Relaxed structures from a DFT study of anatase TiO2 with 1 Dy for Ti and 1 F for O in 8 formula units; lowest arrangement found, stress-free

They can include metastable forms, forms that only their symmetry keeps from distorting, and reference structures, such as a clean host or a free molecule. Many lattices were held, and may come from another functional. Learned potentials proposed many of the starting structures, and made any amorphous part.

A crystal, started in the anatase structure (1 Dy, 1 F, 15 O and 7 Ti atoms), loosely relaxed in PBEsol with the lattice free:
24
Lattice="3.3439 3.5673 0.0068 3.3623 -3.599 -0.3259 0.3699 -0.4497 -10.4271" pbc="T T T"
Ti 4.471 -0.865 -10.558
O 4.497 -2.892 -10.034
O 4.429 0.963 -9.707
O 2.945 -0.91 -9.167
O 5.68 -1.12 -8.902
Ti 2.992 0.827 -8.342
Dy 2.877 -2.79 -8.019
F 1.555 0.23 -7.105
O 4.236 1.047 -7.039
O 3.096 -1.501 -6.153
O 6.164 -0.893 -6.086
Ti 1.407 -1.376 -5.328
Ti 4.702 -1.259 -5.147
O 1.454 0.396 -4.538
O 4.287 0.538 -4.376
O 2.663 -1.488 -3.662
O 5.68 -1.325 -3.477
Ti 2.468 0.245 -2.833
Ti 5.64 0.383 -2.727
O 0.822 0.458 -1.942
O 4.024 0.773 -1.827
O 2.562 -0.958 -1.159
O 5.789 -0.589 -0.969
Ti 0.968 -0.419 -0.187

A crystal, started in the anatase structure (DyTi7O15F), relaxed in PBEsol with the lattice free:
{"group": "Cm", "cell": {"a": 7.549, "b": 7.627, "c": 10.031, "beta": 90.6}, "sites": [["Dy", "2a", 0.4951, 0.5, 0.002], ["F", "2a", 0.4987, 0, 0.2772], ["O", "2a", 0.0137, 0, 0.7727], ["O", "2a", 0.0217, 0.5, 0.7804], ["O", "2a", 0.2072, 0.5, 0.0733], ["O", "2a", 0.2381, 0, 0.4618], ["O", "2a", 0.2664, 0.5, 0.4617], ["O", "2a", 0.282, 0, 0.0751], ["O", "2a", 0.4971, 0.5, 0.2264], ["O", "4b", 0.003, 0.2616, 0.5387], ["O", "4b", 0.2483, 0.2498, 0.3014], ["O", "4b", 0.2559, 0.2476, 0.6961], ["O", "4b", 0.4772, 0.2377, 0.9308], ["Ti", "2a", 0.239, 0, 0.2658], ["Ti", "2a", 0.2573, 0.5, 0.2696], ["Ti", "2a", 0.4969, 0, 0.9759], ["Ti", "4b", 0.0052, 0.2472, 0.7383], ["Ti", "4b", 0.2526, 0.2485, 0.5012]]}

A crystal, started in the anatase structure (DyTi7O15F), relaxed in r2SCAN+rVV10 with the lattice free:
{"group": "Cm", "cell": {"a": 7.549, "b": 7.633, "c": 10.036, "beta": 90.6}, "sites": [["Dy", "2a", 0.4951, 0.5, 0.0019], ["F", "2a", 0.4987, 0, 0.2794], ["O", "2a", 0.0119, 0, 0.7714], ["O", "2a", 0.021, 0.5, 0.7797], ["O", "2a", 0.2065, 0.5, 0.0739], ["O", "2a", 0.2359, 0, 0.4619], ["O", "2a", 0.268, 0.5, 0.4619], ["O", "2a", 0.283, 0, 0.0754], ["O", "2a", 0.4972, 0.5, 0.2266], ["O", "4b", 0.0029, 0.2634, 0.5383], ["O", "4b", 0.2485, 0.2499, 0.3014], ["O", "4b", 0.2556, 0.247, 0.6961], ["O", "4b", 0.479, 0.2377, 0.9307], ["Ti", "2a", 0.2391, 0, 0.2662], ["Ti", "2a", 0.2575, 0.5, 0.2697], ["Ti", "2a", 0.4968, 0, 0.9757], ["Ti", "4b", 0.0049, 0.2474, 0.738], ["Ti", "4b", 0.2524, 0.2485, 0.5012]]}

A crystal, started in the anatase structure (DyTi7O15F), relaxed in LDA with the lattice free:
{"group": "Cm", "cell": {"a": 7.486, "b": 7.554, "c": 9.959, "beta": 90.81}, "sites": [["Dy", "2a", 0.4937, 0.5, 0.002], ["F", "2a", 0.4982, 0, 0.2778], ["O", "2a", 0.0185, 0, 0.7734], ["O", "2a", 0.0284, 0.5, 0.7811], ["O", "2a", 0.2057, 0.5, 0.0736], ["O", "2a", 0.2384, 0, 0.462], ["O", "2a", 0.2674, 0.5, 0.4621], ["O", "2a", 0.2805, 0, 0.0754], ["O", "2a", 0.4963, 0.5, 0.2263], ["O", "4b", 0.0039, 0.2623, 0.5388], ["O", "4b", 0.2479, 0.2499, 0.3012], ["O", "4b", 0.2577, 0.2472, 0.696], ["O", "4b", 0.4699, 0.2375, 0.9301], ["Ti", "2a", 0.2389, 0, 0.2654], ["Ti", "2a", 0.2566, 0.5, 0.2693], ["Ti", "2a", 0.4955, 0, 0.9756], ["Ti", "4b", 0.0071, 0.2475, 0.7382], ["Ti", "4b", 0.2532, 0.2485, 0.5011]]}
